Relaxed point defects in LiSiGa3MgTe2Se6 (P1)

Each is one defect in a periodic cell, named by the atoms that it adds and removes. Nearby atoms may have rearranged, and its site needn't be the most stable one. Unless it was free, the lattice is the bulk crystal's, which may come from another functional.

Ga in place of one Te atom (Ga13Li4Mg4Se24Si4Te7, charge +1), relaxed in r2SCAN+rVV10:
56
Lattice="11.8281 0.0038 -0.0017 5.6338 0.0224 10.6947 5.7694 -11.5344 0.0006" pbc="T T T"
Si 14.826 -8.534 0.119
Li 11.737 -5.819 0.076
Si 8.933 -2.786 0.147
Si 3.028 -2.55 0.327
Ga 7.362 -9.98 1.036
Se 16.155 -7.246 1.446
Se 10.177 -1.367 1.444
Te 13.398 -10.037 1.532
Se 10.116 -7.18 1.502
Te 7.508 -4.316 1.499
Te 13.425 -4.155 1.552
Se 4.413 -1.286 1.615
Ga 17.563 -8.861 2.66
Ga 11.69 -8.508 2.767
Ga 5.91 -2.757 2.823
Ga 11.687 -2.685 2.816
Se 7.157 -7.22 3.865
Se 4.461 -4.341 3.929
Se 16.092 -10.197 4.029
Se 10.274 -10.044 4.016
Se 13.093 -6.943 3.977
Se 10.325 -4.296 4.006
Se 7.325 -1.212 4.033
Se 13.157 -1.139 3.985
Mg 14.543 -8.579 5.345
Ga 5.871 -5.722 5.319
Mg 14.652 -2.852 5.293
Mg 8.684 -8.575 5.448
Mg 8.725 -2.86 5.437
Ga 11.722 -11.36 5.462
Ga 17.567 -11.371 5.521
Ga 11.761 -5.576 5.473
Se 7.098 -4.264 6.85
Se 12.971 -9.901 6.943
Se 13.09 -4.143 6.901
Se 18.909 -9.943 6.956
Te 16.284 -7.109 6.956
Te 4.522 -1.354 7.002
Te 10.359 -7.033 7.115
Te 10.391 -1.359 7.119
Ga 20.372 -11.35 8.226
Ga 14.579 -11.157 8.236
Ga 14.605 -5.542 8.175
Ga 8.559 -5.535 8.285
Se 16.132 -9.71 9.381
Se 13.296 -7.196 9.42
Se 9.999 -9.872 9.546
Se 19.104 -7.213 9.49
Se 15.97 -4.041 9.545
Se 9.828 -3.836 9.549
Se 13.266 -1.467 9.456
Li 16.831 -0.942 9.845
Se 7.46 -0.638 10.125
Li 11.423 -5.764 10.591
Si 14.691 -8.526 10.687
Li 11.571 -0.012 10.688

Ga in place of one Te atom (Ga13Li4Mg4Se24Si4Te7, charge +3), loosely relaxed in r2SCAN+rVV10:
56
Lattice="11.8281 0.0038 -0.0017 5.6338 0.0224 10.6947 5.7694 -11.5344 0.0006" pbc="T T T"
Li 17.472 -11.494 0.039
Si 3.004 -2.7 0.02
Si 9.057 -8.654 0.123
Si 14.717 -8.472 0.074
Li 11.708 -5.813 0.093
Si 8.947 -2.752 0.061
Se 4.394 -1.347 1.343
Se 15.983 -7.026 1.37
Se 10.156 -1.351 1.43
Te 13.378 -10.034 1.502
Te 7.497 -4.251 1.458
Te 13.48 -4.183 1.487
Se 10.046 -7.203 1.552
Ga 8.699 -10.835 1.998
Ga 11.698 -8.494 2.743
Ga 11.748 -2.668 2.658
Ga 5.858 -2.773 2.822
Ga 17.103 -8.153 3.096
Se 13.252 -1.017 3.826
Se 16.113 -10.112 3.903
Se 7.115 -6.975 3.949
Se 10.408 -4.252 3.916
Se 7.265 -1.189 3.946
Se 10.205 -10.032 4.001
Se 13.088 -6.975 3.968
Se 4.379 -4.294 3.964
Mg 8.731 -2.863 5.315
Ga 17.634 -11.265 5.428
Mg 14.448 -8.637 5.382
Ga 11.75 -5.572 5.43
Mg 14.592 -2.824 5.371
Ga 11.663 -11.502 5.48
Mg 8.577 -8.531 5.456
Ga 5.777 -5.541 5.492
Se 12.903 -9.99 6.909
Se 7.123 -4.148 6.902
Te 10.465 -1.341 6.915
Se 18.879 -9.915 6.973
Te 16.226 -7.157 6.979
Te 10.35 -7.069 7.014
Se 13.056 -4.24 6.953
Te 4.47 -1.396 7.049
Ga 14.512 -11.344 8.128
Ga 20.399 -11.33 8.248
Ga 8.585 -5.559 8.214
Ga 14.499 -5.702 8.285
Se 15.975 -9.861 9.434
Se 19.026 -7.162 9.428
Se 9.99 -3.966 9.419
Se 13.265 -1.477 9.368
Se 9.935 -9.736 9.506
Se 15.899 -4.146 9.524
Se 7.337 -1.235 9.529
Se 13.16 -7.484 9.558
Li 11.485 -5.778 10.58
Li 11.67 -0.023 10.589

Ga in place of one Te atom (Ga13Li4Mg4Se24Si4Te7, charge -1), relaxed in r2SCAN+rVV10:
56
Lattice="11.8281 0.0038 -0.0017 5.6338 0.0224 10.6947 5.7694 -11.5344 0.0006" pbc="T T T"
Li 5.834 -5.889 0.065
Si 3.075 -2.746 0.09
Si 8.877 -8.628 0.193
Si 14.843 -8.462 0.156
Si 8.929 -2.721 0.15
Ga 7.116 -10.208 1.025
Se 10.202 -7.133 1.426
Se 4.275 -1.326 1.436
Te 13.39 -9.996 1.518
Se 16.096 -7.186 1.533
Te 7.503 -4.242 1.542
Te 13.458 -4.24 1.494
Se 10.18 -1.34 1.484
Ga 5.941 -8.741 2.68
Ga 11.761 -2.698 2.741
Ga 11.689 -8.458 2.755
Ga 5.783 -2.713 2.765
Se 10.234 -10.022 3.949
Se 13.187 -1.135 3.944
Se 7.171 -6.991 3.997
Se 13.134 -6.977 4.028
Se 4.422 -4.284 4.005
Se 10.378 -4.278 3.973
Se 7.221 -1.196 3.995
Se 16.142 -10.063 4.069
Ga 11.648 -11.323 5.442
Mg 8.638 -8.546 5.386
Mg 8.719 -2.828 5.362
Mg 14.611 -2.802 5.354
Ga 17.57 -11.351 5.46
Mg 14.581 -8.595 5.45
Ga 5.886 -5.592 5.453
Ga 11.776 -5.579 5.457
Se 18.918 -9.949 6.92
Se 7.17 -4.168 6.948
Se 13.066 -4.158 6.927
Se 12.966 -9.962 6.953
Te 10.376 -7.089 7.031
Te 16.277 -7.046 7.047
Te 10.439 -1.374 7.012
Te 4.49 -1.321 7.013
Ga 14.515 -11.342 8.239
Ga 20.386 -11.312 8.259
Ga 8.658 -5.565 8.256
Ga 14.52 -5.574 8.276
Se 7.401 -1.544 9.335
Se 15.923 -9.793 9.426
Se 19.132 -7.207 9.445
Se 9.979 -9.815 9.548
Se 13.215 -7.209 9.501
Se 15.906 -4.009 9.539
Se 13.247 -1.411 9.474
Se 10.08 -4.087 9.559
Li 17.332 -0.333 10.474
Li 17.296 -11.484 10.678
Li 17.39 -5.783 10.658

Ga in place of one Te atom (Ga13Li4Mg4Se24Si4Te7, charge -3), loosely relaxed in r2SCAN+rVV10:
56
Lattice="11.8281 0.0038 -0.0017 5.6338 0.0224 10.6947 5.7694 -11.5344 0.0006" pbc="T T T"
Li 11.706 -11.53 0.132
Li 5.837 -5.903 0.075
Si 3.065 -2.815 0.115
Si 8.955 -2.709 0.113
Li 0.142 -0.106 0.099
Si 8.893 -8.472 0.196
Si 14.796 -8.497 0.207
Se 10.268 -6.936 1.287
Ga 7.604 -10.147 1.413
Se 16.047 -7.169 1.538
Te 7.563 -4.278 1.491
Te 13.432 -4.305 1.528
Se 4.336 -1.47 1.453
Se 10.242 -1.373 1.468
Te 13.351 -9.978 1.661
Ga 5.967 -8.697 2.618
Ga 11.387 -8.529 2.7
Ga 5.87 -2.783 2.822
Ga 11.728 -2.764 2.794
Se 9.498 -10.03 3.235
Se 12.948 -7.109 4.029
Se 7.125 -6.899 3.997
Se 4.4 -4.291 4.045
Se 13.155 -1.235 4.009
Se 16.189 -10.055 4.068
Se 10.301 -4.276 4.051
Se 7.192 -1.253 4.05
Ga 11.593 -10.772 5.161
Mg 8.559 -8.632 5.186
Ga 17.569 -11.368 5.486
Mg 14.497 -8.693 5.451
Ga 5.851 -5.579 5.495
Ga 11.731 -5.619 5.464
Mg 8.673 -2.756 5.458
Mg 14.676 -2.755 5.457
Se 18.944 -9.958 6.907
Te 10.314 -7.214 6.949
Se 13.048 -4.188 6.907
Te 4.566 -1.134 6.882
Te 16.229 -7.088 7.015
Se 7.154 -4.193 7.021
Se 13.152 -10.03 7.118
Te 10.481 -1.376 7.092
Ga 20.449 -11.342 8.24
Ga 8.637 -5.678 8.228
Ga 14.518 -5.574 8.245
Ga 14.657 -11.285 8.411
Se 19.095 -7.28 9.444
Se 13.194 -7.171 9.437
Se 15.912 -3.948 9.427
Se 7.435 -1.495 9.44
Se 10.035 -4.172 9.542
Se 13.251 -1.378 9.492
Se 21.787 -9.845 9.647
Se 16.056 -9.733 9.61
Li 17.449 -5.682 10.511

Ga in place of one Te atom (Ga13Li4Mg4Se24Si4Te7, charge +2, atomic moments summing to 0.6 μB), loosely relaxed in r2SCAN+rVV10:
56
Lattice="11.8281 0.0038 -0.0017 5.6338 0.0224 10.6947 5.7694 -11.5344 0.0006" pbc="T T T"
Li 11.721 -5.787 0.033
Si 8.982 -8.598 0.103
Si 14.738 -8.493 0.072
Si 3.019 -2.698 0.058
Si 8.96 -2.749 0.065
Li 11.701 -0.003 0.058
Se 16.023 -7.065 1.372
Se 4.389 -1.345 1.363
Te 13.375 -10.017 1.503
Se 10.117 -7.136 1.478
Te 7.516 -4.255 1.462
Te 13.476 -4.203 1.493
Se 10.168 -1.376 1.463
Ga 8.437 -10.822 1.951
Ga 11.678 -8.46 2.718
Ga 11.717 -2.74 2.716
Ga 5.862 -2.754 2.783
Ga 17.136 -8.202 3.1
Se 16.125 -10.135 3.938
Se 7.148 -7.002 3.93
Se 4.409 -4.299 3.942
Se 10.35 -4.314 3.942
Se 7.268 -1.189 3.95
Se 10.212 -10.033 3.953
Se 13.098 -6.978 3.978
Se 13.179 -1.175 3.951
Mg 8.725 -2.849 5.328
Ga 11.654 -11.44 5.44
Mg 8.613 -8.57 5.43
Mg 14.463 -8.629 5.4
Ga 11.753 -5.583 5.44
Mg 14.618 -2.86 5.386
Ga 17.624 -11.328 5.474
Ga 5.806 -5.55 5.459
Se 12.913 -9.981 6.916
Se 7.137 -4.167 6.9
Se 13.05 -4.215 6.941
Se 18.899 -9.935 6.959
Te 10.345 -7.085 7.015
Te 16.239 -7.118 6.966
Te 4.5 -1.374 7.022
Te 10.422 -1.343 6.969
Ga 14.51 -11.31 8.188
Ga 20.41 -11.347 8.243
Ga 8.599 -5.572 8.221
Ga 14.513 -5.641 8.269
Se 15.97 -9.793 9.395
Se 19.044 -7.184 9.426
Se 9.986 -3.988 9.448
Se 13.262 -1.455 9.4
Se 9.958 -9.766 9.513
Se 13.179 -7.331 9.47
Se 15.932 -4.075 9.485
Se 7.337 -1.247 9.557
Li 11.501 -5.765 10.583
Li 11.615 0.023 10.579

Ga in place of one Mg atom (Ga13Li4Mg3Se24Si4Te8, charge -1), relaxed in r2SCAN+rVV10:
56
Lattice="11.8281 0.0038 -0.0017 5.6338 0.0224 10.6947 5.7694 -11.5344 0.0006" pbc="T T T"
Li 11.748 -5.817 0.007
Li 5.932 -0.016 -0.001
Si 8.912 -8.501 0.132
Si 14.804 -8.502 0.078
Si 3.05 -2.729 0.097
Si 8.95 -2.744 0.142
Li 11.821 -0.008 0.057
Se 16.033 -7.11 1.404
Se 4.317 -1.363 1.432
Te 13.423 -10.028 1.509
Se 10.176 -7.149 1.489
Te 7.526 -4.299 1.529
Te 13.451 -4.245 1.49
Se 10.227 -1.376 1.491
Te 7.473 -9.977 1.56
Ga 11.708 -8.544 2.781
Ga 5.749 -8.413 2.75
Ga 5.798 -2.769 2.755
Ga 11.751 -2.746 2.78
Se 7.035 -6.65 3.75
Se 10.391 -10.163 3.948
Se 16.244 -10.021 4.005
Se 13.124 -6.986 4
Se 10.382 -4.35 3.989
Se 4.298 -4.199 4.008
Se 7.3 -1.304 3.974
Se 13.158 -1.191 4.006
Ga 8.456 -8.586 5.219
Ga 11.757 -11.411 5.43
Mg 14.572 -8.611 5.378
Ga 5.743 -5.521 5.401
Mg 8.724 -2.92 5.364
Ga 17.612 -11.346 5.509
Ga 11.774 -5.632 5.499
Mg 14.589 -2.753 5.457
Se 13.017 -9.976 6.92
Se 7.126 -4.209 6.915
Te 10.378 -7.162 7.033
Te 16.27 -7.091 6.995
Se 13.054 -4.188 6.963
Te 10.392 -1.371 6.986
Te 4.537 -1.331 7.043
Se 18.817 -10.022 7.101
Ga 14.497 -11.352 8.243
Ga 8.633 -5.625 8.19
Ga 20.383 -11.366 8.27
Ga 14.555 -5.58 8.254
Se 13.199 -7.227 9.449
Se 19.082 -7.214 9.423
Se 9.966 -9.822 9.509
Se 15.882 -9.808 9.516
Se 9.99 -4.055 9.482
Se 15.938 -4.061 9.54
Se 7.339 -1.408 9.47
Se 13.27 -1.448 9.484
Li 11.459 -5.781 10.657

Ga in place of one Si atom (Ga13Li4Mg4Se24Si3Te8, charge -3), relaxed in r2SCAN+rVV10:
56
Lattice="11.8281 0.0038 -0.0017 5.6338 0.0224 10.6947 5.7694 -11.5344 0.0006" pbc="T T T"
Si 3.065 -2.77 0
Li 11.695 -11.509 0.086
Ga 8.968 -8.501 0.139
Si 8.936 -2.72 0.135
Li 11.859 -0.038 0.12
Si 14.777 -8.639 0.266
Te 13.415 -4.262 1.384
Se 4.25 -1.372 1.404
Se 16.075 -7.183 1.511
Te 7.478 -4.246 1.499
Se 10.213 -1.395 1.522
Te 7.463 -10.025 1.606
Se 10.291 -7.087 1.56
Te 13.445 -10.182 1.768
Ga 5.725 -2.742 2.73
Ga 5.804 -8.484 2.817
Ga 11.745 -8.51 2.796
Ga 11.768 -2.814 2.759
Se 4.273 -4.341 3.83
Se 7.144 -1.159 3.895
Se 10.259 -10.024 4.025
Se 13.215 -6.985 4.019
Se 10.39 -4.365 3.992
Se 13.177 -1.257 3.989
Se 16.232 -10.02 4.099
Se 7.17 -6.91 4.079
Mg 8.72 -2.771 5.163
Ga 5.804 -5.369 5.41
Mg 14.661 -2.845 5.361
Ga 17.645 -11.376 5.49
Ga 11.662 -11.336 5.471
Mg 8.706 -8.491 5.453
Mg 14.622 -8.549 5.511
Ga 11.795 -5.69 5.501
Se 6.883 -3.64 6.592
Se 18.909 -9.916 6.928
Se 13.085 -4.165 6.896
Te 10.415 -1.409 6.938
Se 13.041 -10.001 6.954
Te 4.466 -1.31 7.039
Te 10.497 -7.179 7.083
Te 16.346 -6.949 7.062
Ga 8.172 -5.672 7.904
Ga 14.559 -11.384 8.256
Ga 20.382 -11.297 8.272
Ga 14.503 -5.551 8.275
Se 15.983 -9.873 9.424
Se 13.172 -7.134 9.447
Se 9.874 -4.118 9.386
Se 7.328 -1.391 9.451
Se 13.229 -1.415 9.488
Se 21.804 -9.886 9.627
Se 19.117 -7.458 9.611
Se 15.918 -4.03 9.558
Li 17.411 -5.916 10.621
Li 11.326 -5.793 10.584

Si in place of one Se atom (Ga12Li4Mg4Se23Si5Te8, charge -2), loosely relaxed in r2SCAN+rVV10:
56
Lattice="11.8281 0.0038 -0.0017 5.6338 0.0224 10.6947 5.7694 -11.5344 0.0006" pbc="T T T"
Li 11.671 -11.518 0.065
Si 8.857 -8.49 0.132
Si 8.912 -2.732 0.069
Si 14.878 -8.487 0.19
Li 11.962 -0.196 0.188
Te 13.429 -4.407 1.232
Se 4.263 -1.447 1.376
Se 10.09 -7.108 1.482
Se 16.103 -7.051 1.519
Te 7.472 -4.27 1.451
Se 10.221 -1.495 1.469
Te 7.509 -9.997 1.589
Te 13.425 -10.045 1.621
Ga 11.636 -8.52 2.737
Ga 11.774 -2.945 2.686
Ga 5.775 -2.766 2.746
Ga 5.744 -8.47 2.791
Se 13.161 -1.393 3.824
Se 16.249 -10.085 3.934
Se 13.09 -6.976 3.928
Se 10.245 -10.061 4.008
Se 10.293 -4.391 3.958
Se 4.389 -4.307 3.994
Se 7.208 -1.282 4.026
Se 7.217 -7.038 4.088
Mg 14.576 -8.658 5.234
Ga 18.158 -10.979 5.372
Ga 11.715 -5.673 5.427
Ga 5.868 -5.561 5.447
Mg 8.856 -2.774 5.426
Mg 14.584 -2.806 5.363
Ga 11.677 -11.344 5.451
Mg 8.424 -8.847 5.563
Se 13.033 -9.949 6.882
Te 10.334 -7.201 6.947
Te 16.184 -7.073 6.937
Se 7.212 -4.183 6.866
Se 12.996 -4.201 6.882
Te 10.613 -1.108 6.858
Te 4.318 -1.133 7.021
Se 18.932 -9.23 7.821
Ga 14.576 -11.347 8.155
Ga 14.457 -5.594 8.189
Ga 8.538 -5.766 8.25
Ga 20.421 -11.051 8.501
Se 10.034 -4.066 9.297
Se 13.136 -7.234 9.435
Se 15.854 -4.048 9.433
Se 7.382 -1.413 9.36
Se 15.84 -9.781 9.541
Si 19.025 -7.371 9.465
Se 13.256 -1.339 9.458
Se 10.18 -9.878 9.838
Li 17.186 -5.905 10.511
Li 11.387 -5.77 10.596
Si 8.709 -2.789 10.638

Si in place of one Se atom (Ga12Li4Mg4Se23Si5Te8, charge -1, atomic moments summing to 0.5 μB), loosely relaxed in r2SCAN+rVV10:
56
Lattice="11.8281 0.0038 -0.0017 5.6338 0.0224 10.6947 5.7694 -11.5344 0.0006" pbc="T T T"
Si 3.045 -2.794 0
Si 14.862 -8.552 0.089
Si 8.894 -8.472 0.13
Si 8.947 -2.722 0.092
Li 5.923 0.003 0.083
Li 11.934 -0.159 0.182
Te 13.408 -4.345 1.336
Se 16.068 -7.102 1.446
Se 4.26 -1.422 1.398
Se 10.136 -7.103 1.48
Te 7.501 -4.259 1.456
Se 10.21 -1.43 1.496
Te 13.451 -10.055 1.624
Te 7.523 -9.995 1.566
Ga 5.758 -8.467 2.741
Ga 11.673 -8.512 2.739
Ga 5.786 -2.762 2.731
Ga 11.757 -2.845 2.733
Se 13.112 -6.959 3.938
Se 4.38 -4.317 3.942
Se 13.158 -1.267 3.926
Se 16.246 -10.056 3.985
Se 10.256 -10.04 4.016
Se 7.188 -6.996 4.035
Se 10.326 -4.348 3.984
Se 7.213 -1.26 4.003
Mg 14.548 -8.613 5.293
Mg 14.62 -2.812 5.342
Ga 11.774 -5.613 5.442
Ga 5.836 -5.546 5.428
Mg 8.773 -2.817 5.402
Ga 11.684 -11.349 5.453
Ga 17.776 -11.208 5.502
Mg 8.652 -8.571 5.506
Se 13.019 -9.948 6.902
Te 16.201 -7.067 6.942
Se 7.167 -4.186 6.873
Se 13.051 -4.157 6.901
Te 10.422 -7.098 7.031
Te 4.394 -1.231 6.995
Te 10.499 -1.25 7.002
Se 18.954 -9.463 7.477
Ga 14.503 -11.332 8.231
Ga 14.505 -5.562 8.213
Ga 8.47 -5.779 8.26
Ga 20.459 -11.173 8.401
Si 18.965 -7.519 9.313
Se 13.178 -7.21 9.443
Se 9.955 -4.097 9.359
Se 7.337 -1.423 9.404
Se 15.861 -9.796 9.541
Se 15.906 -4.031 9.47
Se 13.274 -1.36 9.464
Se 10.168 -9.917 9.719
Li 17.262 -5.914 10.508
Li 11.403 -5.762 10.608

Si in place of one Te atom (Ga12Li4Mg4Se24Si5Te7, charge -2), relaxed in r2SCAN+rVV10:
56
Lattice="11.8281 0.0038 -0.0017 5.6338 0.0224 10.6947 5.7694 -11.5344 0.0006" pbc="T T T"
Li 5.894 -0.012 0.016
Li 11.801 0 0.04
Si 8.906 -8.454 0.094
Si 14.775 -8.477 0.104
Si 3.064 -2.706 0.085
Si 8.947 -2.749 0.095
Se 16.08 -7.129 1.445
Te 7.49 -9.992 1.503
Te 13.385 -10.025 1.525
Se 10.178 -7.119 1.459
Te 7.494 -4.275 1.458
Te 13.455 -4.209 1.501
Se 10.198 -1.387 1.45
Se 4.291 -1.328 1.486
Ga 5.82 -2.739 2.734
Ga 5.789 -8.478 2.776
Ga 11.684 -8.5 2.796
Ga 11.708 -2.766 2.796
Se 10.242 -10.052 3.997
Se 16.199 -10.045 3.985
Se 13.054 -6.943 4.007
Se 4.449 -4.321 3.961
Se 10.337 -4.306 4.014
Se 7.247 -1.229 3.993
Se 13.153 -1.198 3.976
Se 7.226 -7.015 4.058
Mg 14.534 -8.556 5.341
Mg 14.626 -2.856 5.33
Ga 11.66 -11.354 5.437
Mg 8.697 -2.885 5.38
Ga 17.61 -11.337 5.463
Ga 5.887 -5.57 5.465
Mg 8.861 -8.431 5.624
Ga 11.536 -5.786 5.657
Se 13.069 -4.179 6.844
Se 12.991 -9.959 6.901
Se 18.921 -9.941 6.922
Te 16.251 -7.079 6.999
Se 7.168 -4.21 6.956
Te 4.494 -1.355 7.001
Te 10.417 -1.34 6.994
Si 10.517 -7.218 7.205
Ga 8.852 -5.78 7.997
Ga 14.469 -11.347 8.218
Ga 20.369 -11.35 8.233
Ga 14.475 -5.563 8.18
Se 13.141 -7.248 9.373
Se 15.855 -9.811 9.494
Se 21.746 -9.829 9.529
Se 19.125 -7.167 9.462
Se 15.903 -4.076 9.503
Se 9.969 -4.008 9.477
Se 7.318 -1.387 9.466
Se 13.235 -1.439 9.451
Li 11.382 -5.792 10.533
Li 17.41 -5.77 10.692

Si in place of one Mg atom (Ga12Li4Mg3Se24Si5Te8, charge +2), loosely relaxed in r2SCAN+rVV10:
56
Lattice="11.8281 0.0038 -0.0017 5.6338 0.0224 10.6947 5.7694 -11.5344 0.0006" pbc="T T T"
Li 11.714 -5.759 0.011
Li 5.886 -0.013 0.011
Si 8.859 -8.485 0.057
Li 5.835 -5.785 0.06
Si 3.062 -2.744 0.083
Si 8.967 -2.705 0.093
Si 14.798 -8.477 0.189
Te 7.514 -10.081 1.446
Se 10.059 -7.079 1.426
Se 4.307 -1.383 1.448
Se 16.1 -7.134 1.545
Te 13.486 -4.259 1.506
Te 7.544 -4.215 1.51
Se 10.217 -1.347 1.452
Te 13.334 -10.005 1.58
Ga 5.788 -8.641 2.705
Ga 11.59 -8.415 2.711
Ga 11.741 -2.746 2.722
Ga 5.816 -2.744 2.766
Se 13.224 -1.252 3.95
Se 16.183 -10.107 3.956
Se 13.065 -6.993 3.977
Se 4.504 -4.413 3.974
Se 10.301 -4.285 3.955
Se 7.17 -1.136 3.994
Se 10.075 -9.927 4.114
Se 7.344 -7.168 4.108
Ga 17.644 -11.379 5.349
Si 8.674 -8.569 5.43
Mg 14.558 -8.619 5.362
Ga 11.728 -5.583 5.373
Mg 14.616 -2.945 5.352
Mg 8.744 -2.739 5.368
Ga 5.888 -5.607 5.545
Ga 11.634 -11.362 5.55
Se 19.096 -9.853 6.779
Se 12.965 -9.93 6.945
Te 10.227 -7.196 6.948
Se 7.19 -4.165 6.932
Se 12.981 -4.239 6.931
Te 16.267 -7.128 7.034
Te 4.476 -1.386 7.027
Te 10.509 -1.269 7.026
Ga 14.477 -11.335 8.232
Ga 14.525 -5.586 8.238
Ga 20.484 -11.34 8.317
Ga 8.562 -5.575 8.317
Se 13.127 -7.188 9.421
Se 7.36 -1.469 9.398
Se 13.245 -1.388 9.44
Se 15.862 -9.788 9.486
Se 19.07 -7.223 9.504
Se 10.054 -4.074 9.483
Se 15.917 -4.025 9.475
Se 9.971 -9.769 9.587
Li 17.465 -0.054 10.665

Si in place of one Mg atom (Ga12Li4Mg3Se24Si5Te8, charge +1, atomic moments summing to 0.6 μB), relaxed in r2SCAN+rVV10:
56
Lattice="11.8281 0.0038 -0.0017 5.6338 0.0224 10.6947 5.7694 -11.5344 0.0006" pbc="T T T"
Li 5.828 -5.783 0.029
Li 11.72 -5.784 -0.001
Li 11.834 -0.063 0.015
Li 5.906 -0.009 0.017
Si 8.878 -8.492 0.093
Si 3.061 -2.747 0.074
Si 8.948 -2.728 0.126
Si 14.807 -8.487 0.158
Se 4.31 -1.381 1.428
Te 7.495 -10.03 1.506
Se 10.105 -7.106 1.457
Se 16.066 -7.103 1.497
Te 7.526 -4.255 1.533
Te 13.465 -4.254 1.48
Se 10.211 -1.365 1.476
Te 13.378 -10.019 1.562
Ga 5.788 -8.507 2.73
Ga 11.643 -8.47 2.732
Ga 11.747 -2.75 2.743
Ga 5.793 -2.754 2.768
Se 16.224 -10.052 3.963
Se 13.094 -6.99 3.976
Se 7.204 -6.931 4.015
Se 4.383 -4.311 3.989
Se 10.328 -4.308 3.971
Se 7.226 -1.214 3.989
Se 13.205 -1.234 3.966
Se 10.249 -10.035 4.064
Si 8.622 -8.612 5.289
Ga 17.657 -11.338 5.391
Mg 14.57 -8.617 5.364
Ga 11.73 -5.626 5.406
Mg 14.578 -2.873 5.42
Mg 8.753 -2.795 5.385
Ga 11.703 -11.394 5.517
Ga 5.805 -5.542 5.487
Se 19.073 -9.892 6.841
Se 12.997 -9.946 6.942
Te 10.209 -7.237 6.909
Se 7.159 -4.168 6.929
Te 16.266 -7.112 7.019
Se 12.971 -4.25 6.955
Te 4.497 -1.368 7.039
Te 10.501 -1.275 7.016
Ga 14.498 -11.333 8.24
Ga 14.525 -5.598 8.245
Ga 20.453 -11.349 8.315
Ga 8.564 -5.608 8.258
Se 13.146 -7.207 9.443
Se 7.362 -1.441 9.419
Se 15.876 -9.788 9.506
Se 19.069 -7.237 9.479
Se 10.026 -4.08 9.455
Se 15.901 -4.046 9.506
Se 13.244 -1.417 9.464
Se 9.98 -9.789 9.572

Ga in place of one Mg atom (Ga25Li8Mg7Se48Si8Te16, charge +1), relaxed in r2SCAN+rVV10:
112
Lattice="-0.4249 -11.5159 10.697 11.5478 0.0243 10.6938 -0.1356 11.5568 10.6941" pbc="T T T"
Ga -0.094 -2.749 2.759
Se 1.368 -1.222 3.973
Mg 2.798 -2.859 5.387
Ga 0.019 0.163 5.409
Ga -0.088 -5.605 5.463
Se 1.214 -4.193 6.933
Se 1.403 1.62 6.854
Te 4.506 -1.373 7.057
Ga 2.706 -5.586 8.235
Ga 2.835 0.19 8.285
Ga 8.686 0.179 8.25
Ga 2.821 5.941 8.298
Se 1.334 -7.21 9.437
Se 4.098 -4.039 9.503
Se 1.416 -1.41 9.461
Se 7.326 -1.441 9.466
Se 4.204 1.743 9.54
Se 1.475 4.302 9.483
Li 5.547 -5.762 10.705
Li 5.636 -0.004 10.741
Si 2.687 -8.48 10.771
Si 2.77 -2.701 10.803
Si 8.679 -2.712 10.809
Si 2.839 3.055 10.843
Li 5.712 5.78 10.781
Se 3.909 -7.094 12.134
Te 1.306 -10.035 12.179
Te 1.332 -4.226 12.191
Te 7.266 -4.237 12.219
Se 4.011 -1.341 12.17
Se 9.936 -1.342 12.153
Te 1.425 1.53 12.246
Te 7.352 1.537 12.241
Se 4.088 4.427 12.184
Te 1.505 7.29 12.23
Ga -0.407 -8.54 13.427
Ga 5.423 -8.456 13.438
Ga -0.368 -2.725 13.47
Ga 5.546 -2.722 13.457
Ga -0.307 3.048 13.472
Ga 5.618 3.045 13.476
Se 6.883 -6.98 14.684
Se 4.123 -4.291 14.663
Se 10.056 -4.273 14.695
Se 1.06 -1.201 14.7
Se 6.981 -1.208 14.704
Se 4.224 1.474 14.689
Se 10.151 1.49 14.669
Se 1.128 4.576 14.697
Se 7.055 4.578 14.691
Se 4.296 7.25 14.687
Se 3.97 -9.98 14.759
Se 1.088 -7.054 14.76
Ga 2.488 -8.553 16.137
Mg 8.363 -8.603 16.075
Ga 5.54 -5.58 16.111
Mg 2.532 -2.813 16.087
Mg 8.443 -2.817 16.115
Mg 2.594 2.941 16.078
Mg 8.513 2.949 16.073
Ga 5.448 -11.336 16.215
Ga -0.333 -5.614 16.212
Ga -0.297 0.181 16.159
Ga 5.631 0.181 16.159
Ga 5.702 5.95 16.159
Se 6.773 -9.921 17.644
Se 0.962 -4.181 17.644
Se 6.818 -4.201 17.63
Se 1.009 1.592 17.622
Se 6.938 1.599 17.62
Se 7.022 7.361 17.611
Te 4.101 -7.145 17.694
Te 10.056 -7.102 17.724
Te 4.237 -1.335 17.737
Te 10.188 -1.289 17.739
Te 4.302 4.434 17.727
Te 10.223 4.405 17.752
Ga 8.338 -5.568 18.943
Ga 2.498 0.199 18.928
Ga 8.419 0.218 18.944
Ga 8.494 5.971 18.944
Se 1.142 -1.439 20.138
Se 7.061 -1.425 20.138
Se 7.115 4.348 20.149
Se 9.661 -9.786 20.198
Se 6.98 -7.164 20.196
Se 3.84 -4.054 20.211
Se 9.734 -4.008 20.186
Se 3.901 1.743 20.183
Se 9.887 7.509 20.209
Se 9.793 1.738 20.253
Li 11.175 -5.744 21.376
Li 5.347 0.013 21.377
Li 11.252 0.019 21.446
Li 11.316 5.782 21.43
Li 11.394 11.539 21.377
Si 8.335 -8.461 21.518
Si 2.479 -2.706 21.496
Si 8.401 -2.683 21.506
Si 8.442 3.088 21.525
Se 3.752 -1.334 22.823
Se 9.614 -7.09 22.865
Se 9.64 -1.323 22.878
Te 7.018 1.548 22.938
Se 9.703 4.446 22.874
Te 7.012 -4.198 22.955
Ga 5.254 -2.695 24.163
Se 9.831 -4.318 25.387
Se 6.647 -1.128 25.399
Se 9.848 1.495 25.373
Mg 8.159 -2.806 26.74
Te 9.844 -1.314 28.414
